Relaxed structures from a DFT study of these cases:
- an O vacancy with added 2 H near the interface of HfO2/SiO2 on Si0.75Ge0.25(001) strained to Si
- an O vacancy near the interface of HfO2/SiO2 on Si0.75Ge0.25(001) strained to Si

They can include metastable forms and reference structures, such as a clean host or a free molecule. Learned potentials proposed many of the starting structures, and made any amorphous part.

A periodic cell (Ge22H6Hf33O129Si100), relaxed in r2SCAN:
290
Lattice="10.8885 0 0 0 10.8885 0 1.0626 -0.3853 38.1647" pbc="T T T"
O 2.83 2.77 0.08
O 8.297 8.141 0.126
Si 4.038 3.865 0.224
Si 9.465 9.274 0.2
Si 1.582 1.752 0.327
Si 1.986 7.06 0.293
Si 4.054 9.393 0.277
Si 7.193 6.984 0.399
Si 7.491 1.805 0.486
Si 9.129 3.576 0.484
Ge 2.812 0.059 1.54
Si 0.23 8.139 1.497
Si 8.501 0.054 1.633
Si 5.664 2.775 1.606
Si 3.057 5.509 1.637
Ge 5.572 8.183 1.624
Ge 8.288 5.393 1.732
Ge 0.052 2.757 1.761
Si 4.278 1.378 2.934
Ge 1.541 4.215 2.992
Si 9.792 6.793 2.958
Si 1.502 9.524 2.967
Ge 7.002 9.617 2.963
Si 6.899 4.094 3.131
Si 4.319 6.81 3.107
Si 9.75 1.297 3.172
Ge 2.914 2.739 4.35
Ge 8.384 8.164 4.34
Si 5.595 0.043 4.367
Si 8.327 2.715 4.424
Si 0.183 5.51 4.429
Si 2.893 8.202 4.366
Si 0.239 -0.043 4.466
Si 5.631 5.474 4.51
Si 6.955 1.369 5.749
Si 1.57 1.372 5.795
Si 4.236 4.107 5.78
Si 9.715 4.099 5.774
Si 7.023 6.834 5.814
Si 1.545 6.856 5.751
Si 9.717 9.523 5.771
Si 4.266 9.551 5.762
Ge 8.332 0.006 7.136
Ge 5.588 2.716 7.139
Si 2.945 0.046 7.157
Si 11.077 2.733 7.151
Ge 2.88 5.481 7.156
Si 8.387 5.475 7.162
Ge 11.044 8.15 7.164
Si 5.639 8.197 7.155
Si 9.715 1.375 8.52
Si 1.517 4.104 8.546
Ge 6.976 4.12 8.529
Si 4.296 6.821 8.529
Ge 1.541 9.576 8.53
Si 4.268 1.371 8.584
Si 9.695 6.802 8.592
Si 6.982 9.538 8.56
Si 5.662 0.028 9.936
Si 11.009 0.004 9.907
Ge 8.338 2.707 9.942
Si 2.919 2.789 9.9
Si 11.063 5.449 9.942
Si 5.603 5.463 9.929
Ge 2.942 8.183 9.928
Si 8.334 8.186 9.941
Si 1.521 1.396 11.137
Si 9.672 4.121 11.291
Si 1.542 6.817 11.291
Si 6.949 6.823 11.272
Si 4.33 9.563 11.284
Si 6.986 1.345 11.387
Si 4.283 4.111 11.35
Si 9.669 9.546 11.352
Ge 2.913 0.096 12.521
Ge 11.02 2.657 12.551
Si 2.933 5.536 12.675
Ge 8.286 5.479 12.698
Ge 5.622 8.16 12.727
Si 11.084 8.174 12.658
Si 8.3 -0.03 12.804
Si 5.642 2.727 12.752
Ge 1.528 4.09 13.873
Si 1.593 9.595 13.903
Si 9.714 6.851 14.046
Si 4.267 1.328 14.062
Si 9.742 1.315 14.077
Si 6.949 4.097 14.168
Si 4.173 6.893 14.173
Ge 6.948 9.476 14.315
Si 2.645 2.539 15.208
Si 10.882 5.225 15.227
Si 0.532 0.209 15.342
Si 8.688 2.968 15.325
Si 5.79 5.759 15.421
Si 3.216 8.759 15.362
H 9.67 9.528 15.409
Si 5.013 10.407 15.399
Si 8.741 8.38 15.539
H 6.887 6.75 15.629
O 1.56 1.429 15.703
O 9.783 4.114 15.797
H 0.761 5.838 16.332
O 3.092 3.32 16.563
O 8.18 2.183 16.669
H 5.274 -0.054 16.804
O 2.454 8.646 16.846
O 11.276 10.388 16.823
O 5.173 5.482 16.916
O 8.785 7.946 17.145
Si 1.287 9.382 17.729
O 6.51 3.572 18.042
Si 2.623 3.356 18.112
Si 7.878 2.714 18.169
O 1.099 3.954 18.239
O 10.066 5.888 18.191
Si 5.342 4.663 18.288
O 11.163 8.274 18.343
Si 9.759 7.469 18.366
O 2.704 1.863 18.71
O 9.258 3.443 18.66
O 3.859 4.191 18.787
Si 10.536 4.464 18.824
O 1.998 10.206 18.93
O 7.448 1.509 19.135
O 5.959 5.572 19.477
Si 2.103 0.745 19.701
O 8.995 7.714 19.805
O 0.604 1.278 20.064
O 6.691 10.068 20.148
Si 7.552 0.547 20.417
O 10.758 4.7 20.397
O 9.153 0.266 20.582
O 2.976 0.596 21.047
Si 6.403 5.179 20.986
Si 10.414 1.03 21.216
O 7.848 4.521 21.247
Si 9.208 7.979 21.395
Hf 6.019 8.796 21.477
O 5.301 4.144 21.613
O 6.401 6.653 21.688
O 10.383 8.942 21.738
O 7.103 1.202 21.816
O 3.273 5.75 21.828
Hf 9.734 4.454 22
O 4.168 8.225 22.048
O 10.047 2.407 22.069
O 7.874 8.565 22.227
O 2.862 3.139 22.342
O 9.338 6.571 22.252
O 1.568 7.689 22.307
Si 3.904 4.358 22.364
O 11.056 0.269 22.498
Si 3.031 7.178 22.532
O 5.413 10.269 22.741
Hf 3.164 1.031 22.963
O 11.305 4.81 23.314
Hf 0.707 9.223 23.281
O 2.597 9.948 23.448
Hf 7.596 6.631 23.506
Hf 6.595 0.843 23.702
O 4.92 1.954 23.75
O 1.598 1.805 23.899
O 3.852 4.596 24.021
O 6.483 5.002 23.986
Hf 10.446 1.528 24.121
O 8.872 4.857 24.12
O 8.421 1.976 24.173
O 3.359 7.201 24.208
O 5.893 7.61 24.212
Hf 1.857 3.82 24.34
Hf 4.452 9.186 24.287
O 11.476 7.818 24.818
Hf 10.441 6.025 24.901
O 10.643 10.589 24.894
O 8.744 7.447 24.957
O 6.23 10.141 25.057
O 3.725 0.332 25.217
Hf 7.515 3.599 25.178
Hf 5.052 5.917 25.151
O 11.008 3.064 25.421
O 1.39 5.472 25.635
O 6.594 1.663 25.714
Hf 4.555 2.192 25.888
O 2.727 3 26.063
O 5.599 4.004 26.096
Hf 2.167 7.309 26.172
O 3.725 8.766 26.19
O 6.711 6.261 26.488
O 3.77 6.017 26.672
O 8.609 9.759 26.688
O 9.799 5.984 26.775
Hf 6.826 -0.255 26.923
Hf 10.529 10.409 26.949
O 1.461 0.765 27.007
Hf 8.306 7.577 26.951
O 1.287 9.109 27.029
O 8.005 3.748 27.071
Hf 3.027 10.465 27.064
O 9.929 1.442 27.193
Hf 0.944 2.704 27.318
O 4.699 0.877 27.514
O 6.499 8.804 27.719
Hf 6.516 4.904 28.056
O 1.953 6.894 28.232
O 9.979 7.934 28.185
O 7.273 1.12 28.357
O 10.397 3.901 28.364
Hf 8.883 2.483 28.539
O 2.246 3.779 28.479
O 4.91 3.655 28.612
Hf 3.384 5.459 28.653
O 8.03 6.161 28.712
Hf 9.961 5.841 28.914
O 5.229 6.375 29.01
O 2.775 9.711 29.025
O 10.625 10.323 29.033
Hf 0.84 8.5 29.138
Hf 5.602 1.868 29.366
O 0.926 1.854 29.505
Hf 5.765 8.316 29.548
O 7.302 3.456 29.564
O 5.413 10.473 29.822
O 3.731 1.496 30.054
O 11.075 6.924 30.275
O 9.282 1.87 30.435
Hf 2.357 2.957 30.359
O 2.906 5.1 30.539
O 7.382 8.191 30.524
Hf 10.901 0.477 30.744
Hf 3.609 10.351 30.679
O 9.537 4.657 30.892
O 4.401 8.457 31.047
O 0.921 9.35 31.046
O 5.85 2.494 31.397
Hf 7.929 3.231 31.554
O 1.947 0.845 31.757
O 1.052 3.676 31.809
Si 10.573 4.492 32.111
Si 7.708 8.39 32.093
O 3.498 3.367 32.228
O 7.068 4.917 32.223
Hf 11.161 7.857 32.299
O 9.879 0.078 32.433
O 2.388 7.201 32.417
O 9.168 7.827 32.36
O 7.459 9.938 32.465
Hf 2.51 5.172 32.615
Si 4.829 2.589 32.671
O 7.803 1.691 32.784
O 11.23 5.801 32.781
O 6.494 7.578 32.907
O 3.209 9.826 32.858
O 4.26 1.105 33.042
Si 8.405 0.231 33.076
Si 2.746 0.464 33.146
O 4.716 5.93 33.091
Hf 4.049 7.939 33.117
O 9.746 3.575 33.207
Si 6.366 5.924 33.238
O 5.435 3.312 34.003
O 11.189 8.713 34.089
O 1.916 0.77 34.46
O 2.431 5.175 34.577
O 8.255 0.048 34.7
O 7.175 5.824 34.652
Si 9.966 3.421 34.87
O 3.408 7.588 34.973
O 11.494 2.874 35.204
O 8.774 2.493 35.408
O 9.627 4.901 35.411
O 9.248 7.456 35.391
O 3.476 2.532 35.477
Si 5.103 2.786 35.528
Si 10.747 8.125 35.517
Si 1.943 1.953 35.58
Si 8.478 6.047 35.608
Si 2.428 6.427 35.596
Si 7.792 1.225 35.706
O 6.18 1.552 35.659
O 11.809 6.96 35.875
O 5.435 3.78 36.781
O 10.804 9.199 36.767
O 1.843 1.264 37.042
O 2.832 5.851 37.066
O 7.861 5.971 37.109
O 8.111 0.76 37.211
H 5.769 9.583 37.235
H 10.691 3.626 37.331
O 4.001 7.911 37.966

A periodic cell (Ge22H6Hf33O129Si100), relaxed in r2SCAN:
290
Lattice="10.8885 0 0 0 10.8885 0 1.0626 -0.3853 38.1647" pbc="T T T"
O 2.843 2.77 0.076
O 8.311 8.14 0.123
Si 4.049 3.867 0.22
Si 9.476 9.276 0.198
Si 1.595 1.753 0.325
Si 1.998 7.062 0.291
Si 4.07 9.393 0.272
Si 7.206 6.985 0.399
Si 7.504 1.806 0.483
Si 9.144 3.576 0.48
Ge 2.829 0.06 1.534
Si 0.244 8.143 1.494
Si 8.515 0.056 1.631
Si 5.678 2.778 1.602
Si 3.07 5.511 1.633
Ge 5.588 8.186 1.623
Ge 8.306 5.394 1.727
Ge 0.068 2.759 1.76
Si 4.296 1.379 2.93
Ge 1.558 4.216 2.991
Si 9.81 6.794 2.955
Si 1.521 9.526 2.961
Ge 7.02 9.618 2.962
Si 6.917 4.095 3.126
Si 4.335 6.811 3.102
Si 9.767 1.298 3.168
Ge 2.933 2.74 4.348
Ge 8.403 8.164 4.339
Si 5.614 0.045 4.365
Si 8.346 2.717 4.419
Si 0.203 5.512 4.427
Si 2.912 8.204 4.36
Si 0.259 -0.042 4.459
Si 5.649 5.475 4.501
Si 6.977 1.372 5.745
Si 1.568 6.858 5.747
Si 1.589 1.371 5.79
Si 4.26 4.108 5.775
Si 9.734 4.1 5.769
Si 7.038 6.832 5.808
Si 9.743 9.524 5.764
Si 4.285 9.552 5.758
Ge 8.359 0.009 7.126
Si 0.212 2.735 7.145
Ge 5.611 2.718 7.136
Ge 2.909 5.485 7.15
Si 2.965 0.047 7.153
Si 8.402 5.474 7.154
Si 5.657 8.195 7.151
Ge 11.07 8.153 7.16
Si 9.741 1.376 8.516
Si 1.548 4.104 8.532
Ge 6.999 4.119 8.532
Si 4.319 6.822 8.535
Si 7.009 9.538 8.543
Ge 1.57 9.574 8.532
Si 4.289 1.372 8.577
Si 9.713 6.803 8.576
Si 5.687 0.02 9.915
Si 11.04 0.009 9.905
Ge 8.36 2.7 9.942
Si 2.949 2.797 9.894
Si 11.082 5.444 9.912
Si 5.63 5.466 9.935
Ge 2.963 8.179 9.941
Si 8.361 8.193 9.927
Si 1.556 1.4 11.132
Si 9.71 4.115 11.271
Si 1.535 6.806 11.279
Si 6.99 6.832 11.267
Si 4.375 9.559 11.283
Si 9.694 9.55 11.344
Si 6.998 1.33 11.375
Si 4.309 4.114 11.355
Ge 2.973 0.116 12.506
Ge 11.054 2.662 12.547
Si 5.686 2.725 12.747
Si 2.932 5.544 12.658
Ge 8.363 5.504 12.67
Ge 5.684 8.172 12.739
Si 11.103 8.184 12.66
Si 8.326 -0.03 12.796
Ge 1.565 4.069 13.888
Si 1.649 9.597 13.857
Si 4.3 1.337 14.08
Si 9.755 1.322 14.063
Si 7.039 4.126 14.111
Si 4.191 6.923 14.134
Si 9.762 6.865 14.076
Ge 7.029 9.493 14.344
H 4.321 4.113 14.995
Si 2.637 2.491 15.246
Si 10.927 5.218 15.234
Si 0.531 0.164 15.281
Si 8.716 2.983 15.327
Si 5.281 5.211 15.262
Si 3.247 8.77 15.354
Si 5.058 10.408 15.395
Si 8.275 7.829 15.631
O 1.561 1.352 15.725
O 9.823 4.112 15.81
H 7.229 6.789 15.809
H 0.804 5.828 16.343
O 3.01 3.241 16.635
O 8.151 2.225 16.661
O 11.163 10.232 16.686
H 5.301 -0.059 16.806
O 2.457 8.65 16.822
O 5.291 5.515 16.882
O 8.88 8.079 17.154
Si 1.262 9.38 17.674
O 6.441 3.533 18.088
Si 7.845 2.724 18.171
Si 2.584 3.405 18.174
O 10.036 5.926 18.176
O 1.056 3.989 18.272
Si 5.338 4.7 18.276
Si 9.783 7.513 18.384
O 11.211 8.278 18.403
O 9.207 3.487 18.661
O 3.824 4.308 18.75
Si 10.487 4.503 18.829
O 1.963 10.314 18.797
O 2.711 1.967 18.876
O 7.468 1.487 19.118
O 5.97 5.601 19.463
Si 2.057 0.764 19.712
O 8.997 7.742 19.813
O 11.432 1.261 20.059
O 6.652 10.071 20.148
Si 7.518 0.546 20.418
O 10.704 4.744 20.402
O 9.109 0.245 20.631
Si 6.381 5.189 20.978
O 2.895 0.522 21.067
Si 10.376 1.023 21.233
O 7.82 4.523 21.256
Si 9.187 7.989 21.407
Hf 5.989 8.796 21.478
O 5.268 4.155 21.586
O 6.374 6.657 21.691
O 7.048 1.22 21.802
O 3.235 5.746 21.831
O 10.358 8.949 21.766
Hf 9.703 4.455 22.01
O 10.022 2.411 22.073
O 4.14 8.219 22.053
O 7.844 8.571 22.23
O 2.845 3.125 22.329
O 9.31 6.577 22.258
O 1.54 7.689 22.321
Si 3.877 4.353 22.354
O 11.036 0.274 22.513
Si 3.003 7.174 22.539
O 5.381 10.269 22.742
Hf 3.137 1.018 22.966
O 11.284 4.807 23.317
Hf 0.685 9.225 23.301
Hf 7.572 6.63 23.509
O 2.576 9.938 23.472
Hf 6.569 0.844 23.695
O 4.894 1.95 23.75
O 1.581 1.804 23.907
O 3.832 4.587 24.012
O 6.46 4.996 23.982
Hf 10.425 1.529 24.132
O 8.851 4.856 24.123
O 8.398 1.972 24.168
O 3.338 7.193 24.214
O 5.87 7.605 24.217
Hf 1.837 3.819 24.341
Hf 4.433 9.181 24.295
O 11.454 7.817 24.832
Hf 10.422 6.023 24.904
O 10.625 10.589 24.903
O 8.724 7.446 24.959
Hf 5.029 5.909 25.149
O 6.213 10.14 25.053
O 3.708 0.329 25.222
Hf 7.493 3.596 25.178
O 10.989 3.066 25.426
O 1.373 5.469 25.637
O 6.572 1.661 25.71
Hf 4.534 2.188 25.887
O 2.709 3.001 26.066
O 5.579 4 26.095
Hf 2.15 7.306 26.177
O 3.709 8.762 26.197
O 6.694 6.257 26.486
O 3.752 6.011 26.674
O 8.593 9.758 26.689
O 9.781 5.982 26.777
Hf 6.808 -0.257 26.919
O 1.446 0.763 27.012
Hf 8.289 7.576 26.951
O 1.273 9.108 27.034
Hf 10.511 10.406 26.957
O 7.988 3.744 27.069
Hf 3.01 10.463 27.069
O 9.914 1.44 27.193
Hf 0.93 2.703 27.322
O 4.684 0.876 27.516
O 6.483 8.802 27.717
Hf 6.502 4.903 28.055
O 1.939 6.892 28.237
O 9.965 7.934 28.185
O 7.258 1.119 28.353
O 10.381 3.9 28.365
Hf 8.868 2.481 28.539
O 2.232 3.779 28.483
O 4.896 3.654 28.615
Hf 3.371 5.458 28.657
O 8.013 6.16 28.713
Hf 9.946 5.841 28.915
O 5.216 6.374 29.011
O 2.761 9.71 29.03
O 10.61 10.322 29.039
Hf 0.826 8.499 29.141
Hf 5.59 1.867 29.365
O 0.915 1.854 29.508
Hf 5.756 8.315 29.549
O 7.29 3.456 29.564
O 5.402 10.471 29.821
O 3.72 1.493 30.055
O 11.061 6.923 30.276
O 9.269 1.868 30.435
Hf 2.348 2.955 30.361
O 2.898 5.098 30.543
O 7.374 8.191 30.524
Hf 10.891 0.477 30.747
Hf 3.6 10.349 30.681
O 9.527 4.655 30.893
O 4.392 8.455 31.047
O 0.909 9.348 31.049
O 5.841 2.492 31.396
Hf 7.919 3.23 31.554
O 1.938 0.843 31.76
O 1.043 3.674 31.81
Si 10.565 4.49 32.112
Si 7.7 8.39 32.094
O 3.49 3.364 32.231
O 7.062 4.917 32.224
Hf 11.153 7.854 32.301
O 9.87 0.08 32.437
O 2.381 7.197 32.418
O 9.16 7.828 32.362
O 7.45 9.938 32.466
Hf 2.501 5.169 32.617
Si 4.822 2.587 32.671
O 7.793 1.691 32.787
O 11.222 5.798 32.782
O 6.486 7.577 32.908
O 3.202 9.823 32.858
O 4.254 1.101 33.041
Si 8.395 0.231 33.078
Si 2.74 0.461 33.148
O 4.711 5.928 33.095
Hf 4.042 7.936 33.117
O 9.739 3.572 33.208
Si 6.361 5.924 33.24
O 5.433 3.308 34.001
O 11.188 8.711 34.089
O 1.914 0.768 34.464
O 2.426 5.174 34.579
O 8.248 0.047 34.701
O 7.173 5.825 34.653
Si 9.964 3.42 34.87
O 3.403 7.589 34.973
O 11.493 2.872 35.203
O 8.773 2.491 35.41
O 9.626 4.9 35.41
O 9.248 7.457 35.391
O 3.475 2.534 35.476
Si 5.102 2.787 35.528
Si 10.747 8.126 35.518
Si 1.943 1.953 35.581
Si 8.477 6.048 35.608
Si 2.425 6.427 35.598
Si 7.79 1.224 35.709
O 6.178 1.551 35.663
O 11.807 6.959 35.879
O 5.439 3.784 36.776
O 10.808 9.203 36.765
O 1.848 1.265 37.044
O 2.836 5.853 37.067
O 7.865 5.973 37.111
O 8.115 0.759 37.212
H 5.785 9.579 37.229
H 10.707 3.627 37.327
O 4.018 7.909 37.963

A periodic cell (Ge22H6Hf33O129Si100), relaxed in r2SCAN:
290
Lattice="10.8885 0 0 0 10.8885 0 1.0626 -0.3853 38.1647" pbc="T T T"
O 2.843 2.77 0.075
O 8.311 8.14 0.123
Si 4.049 3.867 0.22
Si 9.476 9.275 0.198
Si 1.595 1.753 0.325
Si 1.999 7.062 0.291
Si 4.071 9.393 0.271
Si 7.206 6.985 0.399
Si 7.504 1.806 0.483
Si 9.145 3.576 0.479
Ge 2.829 0.06 1.534
Si 0.245 8.143 1.493
Si 8.516 0.056 1.631
Si 5.678 2.779 1.602
Si 3.07 5.511 1.633
Ge 5.588 8.186 1.623
Ge 8.306 5.394 1.727
Ge 0.068 2.759 1.76
Si 4.296 1.379 2.93
Ge 1.558 4.216 2.991
Si 9.81 6.794 2.955
Si 1.521 9.526 2.961
Ge 7.02 9.618 2.962
Si 6.917 4.095 3.126
Si 4.335 6.811 3.102
Si 9.767 1.298 3.168
Ge 2.934 2.74 4.348
Ge 8.403 8.164 4.339
Si 5.614 0.045 4.365
Si 8.346 2.717 4.419
Si 0.203 5.512 4.427
Si 2.912 8.204 4.36
Si 0.259 -0.042 4.459
Si 5.649 5.475 4.501
Si 6.977 1.372 5.745
Si 1.568 6.858 5.747
Si 1.589 1.371 5.79
Si 4.26 4.108 5.775
Si 9.734 4.1 5.769
Si 7.038 6.832 5.807
Si 9.743 9.524 5.764
Si 4.285 9.552 5.758
Ge 8.359 0.009 7.126
Si 0.212 2.735 7.145
Ge 5.611 2.719 7.136
Ge 2.909 5.485 7.15
Si 2.965 0.047 7.153
Si 8.402 5.474 7.154
Si 5.657 8.195 7.151
Ge 11.07 8.153 7.16
Si 9.741 1.376 8.516
Si 1.548 4.104 8.531
Ge 6.999 4.12 8.532
Si 4.319 6.822 8.535
Si 7.009 9.538 8.543
Ge 1.57 9.574 8.532
Si 4.289 1.372 8.577
Si 9.713 6.803 8.576
Si 5.686 0.02 9.915
Si 11.04 0.009 9.905
Ge 8.36 2.7 9.942
Si 2.949 2.797 9.894
Si 11.081 5.444 9.912
Si 5.63 5.466 9.935
Ge 2.963 8.179 9.941
Si 8.361 8.193 9.927
Si 1.556 1.4 11.132
Si 9.71 4.115 11.271
Si 1.535 6.806 11.279
Si 6.99 6.832 11.267
Si 4.375 9.559 11.283
Si 9.694 9.55 11.344
Si 6.997 1.33 11.375
Si 4.309 4.114 11.355
Ge 2.973 0.115 12.506
Ge 11.055 2.662 12.547
Si 5.686 2.725 12.747
Si 2.932 5.544 12.658
Ge 8.362 5.504 12.67
Ge 5.684 8.172 12.739
Si 11.103 8.184 12.66
Si 8.326 -0.03 12.796
Ge 1.565 4.069 13.889
Si 1.648 9.597 13.857
Si 4.3 1.337 14.08
Si 9.755 1.322 14.062
Si 7.039 4.126 14.111
Si 4.191 6.923 14.133
Si 9.762 6.865 14.076
Ge 7.029 9.493 14.344
H 4.321 4.114 14.997
Si 2.637 2.491 15.246
Si 10.927 5.218 15.235
Si 0.53 0.164 15.281
Si 8.716 2.983 15.327
Si 5.281 5.212 15.262
Si 3.247 8.77 15.354
Si 5.057 10.408 15.395
Si 8.276 7.83 15.631
O 1.56 1.352 15.726
O 9.823 4.112 15.81
H 7.23 6.789 15.809
H 0.804 5.828 16.343
O 3.011 3.239 16.636
O 8.152 2.225 16.661
O 11.163 10.232 16.686
H 5.3 -0.058 16.805
O 2.456 8.65 16.821
O 5.292 5.517 16.882
O 8.881 8.079 17.154
Si 1.262 9.38 17.674
O 6.441 3.534 18.087
Si 7.844 2.725 18.171
Si 2.585 3.406 18.175
O 10.038 5.927 18.176
O 1.056 3.99 18.271
Si 5.338 4.701 18.275
Si 9.783 7.514 18.384
O 11.211 8.281 18.405
O 9.206 3.489 18.66
O 3.823 4.311 18.75
Si 10.487 4.504 18.829
O 1.966 10.317 18.794
O 2.712 1.97 18.881
O 7.468 1.489 19.119
O 5.971 5.601 19.463
Si 2.057 0.764 19.713
O 8.997 7.742 19.813
O 11.431 1.259 20.059
O 6.651 10.072 20.148
Si 7.518 0.547 20.418
O 10.705 4.744 20.402
O 9.108 0.244 20.631
Si 6.382 5.189 20.978
O 2.894 0.521 21.068
Si 10.375 1.022 21.233
O 7.82 4.523 21.256
Si 9.186 7.989 21.407
Hf 5.989 8.796 21.478
O 5.268 4.155 21.586
O 6.374 6.657 21.691
O 7.047 1.221 21.802
O 3.234 5.746 21.831
O 10.358 8.949 21.766
Hf 9.703 4.455 22.009
O 10.022 2.41 22.073
O 4.14 8.218 22.053
O 7.844 8.571 22.23
O 2.845 3.124 22.329
O 9.31 6.577 22.257
O 1.54 7.689 22.321
Si 3.876 4.353 22.354
O 11.035 0.274 22.513
Si 3.002 7.174 22.539
O 5.381 10.269 22.742
Hf 3.136 1.017 22.967
O 11.284 4.807 23.317
Hf 0.685 9.225 23.301
Hf 7.571 6.63 23.509
O 2.576 9.938 23.473
Hf 6.568 0.844 23.695
O 4.894 1.95 23.751
O 1.581 1.804 23.907
O 3.832 4.587 24.012
O 6.46 4.996 23.982
Hf 10.425 1.529 24.132
O 8.85 4.856 24.123
O 8.398 1.972 24.168
O 3.338 7.193 24.214
O 5.87 7.605 24.217
Hf 1.837 3.819 24.341
Hf 4.433 9.181 24.295
O 11.454 7.817 24.832
Hf 10.422 6.022 24.904
O 10.625 10.589 24.904
O 8.724 7.446 24.959
Hf 5.029 5.909 25.149
O 6.213 10.139 25.054
O 3.708 0.329 25.222
Hf 7.493 3.596 25.178
O 10.989 3.066 25.426
O 1.373 5.469 25.637
O 6.572 1.661 25.71
Hf 4.534 2.188 25.888
O 2.709 3.001 26.066
O 5.579 4 26.094
Hf 2.15 7.306 26.177
O 3.709 8.762 26.197
O 6.694 6.257 26.486
O 3.752 6.011 26.674
O 8.593 9.758 26.69
O 9.781 5.982 26.777
Hf 6.808 -0.257 26.919
O 1.446 0.763 27.012
Hf 8.288 7.575 26.951
O 1.272 9.108 27.034
Hf 10.511 10.406 26.957
O 7.988 3.744 27.069
Hf 3.01 10.463 27.069
O 9.914 1.44 27.193
Hf 0.93 2.703 27.322
O 4.684 0.875 27.516
O 6.483 8.802 27.717
Hf 6.502 4.903 28.055
O 1.939 6.892 28.237
O 9.965 7.934 28.185
O 7.258 1.119 28.353
O 10.381 3.9 28.365
Hf 8.868 2.481 28.539
O 2.232 3.778 28.482
O 4.896 3.654 28.614
Hf 3.371 5.458 28.657
O 8.013 6.16 28.713
Hf 9.946 5.84 28.915
O 5.216 6.374 29.011
O 2.761 9.709 29.03
O 10.61 10.322 29.039
Hf 0.826 8.498 29.141
Hf 5.59 1.866 29.365
O 0.915 1.854 29.508
Hf 5.756 8.314 29.549
O 7.29 3.455 29.564
O 5.403 10.47 29.821
O 3.72 1.493 30.055
O 11.061 6.922 30.276
O 9.269 1.868 30.435
Hf 2.348 2.954 30.361
O 2.898 5.097 30.543
O 7.374 8.191 30.524
Hf 10.891 0.477 30.747
Hf 3.6 10.349 30.681
O 9.527 4.655 30.893
O 4.392 8.454 31.047
O 0.909 9.348 31.049
O 5.841 2.492 31.396
Hf 7.919 3.229 31.554
O 1.938 0.843 31.76
O 1.043 3.673 31.81
Si 10.565 4.49 32.112
Si 7.7 8.39 32.094
O 3.489 3.364 32.231
O 7.062 4.916 32.224
Hf 11.153 7.854 32.301
O 9.87 0.08 32.437
O 2.381 7.197 32.418
O 9.16 7.828 32.362
O 7.45 9.938 32.465
Hf 2.501 5.169 32.617
Si 4.822 2.586 32.671
O 7.793 1.691 32.786
O 11.222 5.798 32.782
O 6.487 7.577 32.908
O 3.202 9.823 32.858
O 4.254 1.101 33.041
Si 8.395 0.231 33.078
Si 2.74 0.461 33.148
O 4.711 5.928 33.095
Hf 4.042 7.936 33.117
O 9.739 3.571 33.208
Si 6.361 5.924 33.24
O 5.433 3.308 34.001
O 11.188 8.711 34.089
O 1.914 0.767 34.464
O 2.426 5.174 34.579
O 8.248 0.047 34.701
O 7.174 5.824 34.653
Si 9.964 3.42 34.87
O 3.403 7.588 34.973
O 11.493 2.872 35.203
O 8.773 2.491 35.41
O 9.626 4.9 35.41
O 9.248 7.457 35.391
O 3.475 2.533 35.476
Si 5.102 2.787 35.528
Si 10.747 8.125 35.518
Si 1.943 1.953 35.581
Si 8.478 6.047 35.608
Si 2.425 6.427 35.598
Si 7.791 1.223 35.709
O 6.178 1.551 35.663
O 11.807 6.959 35.879
O 5.439 3.784 36.776
O 10.808 9.202 36.764
O 1.848 1.265 37.044
O 2.836 5.853 37.066
O 7.865 5.973 37.111
O 8.115 0.758 37.212
H 5.785 9.579 37.228
H 10.707 3.627 37.327
O 4.018 7.909 37.962
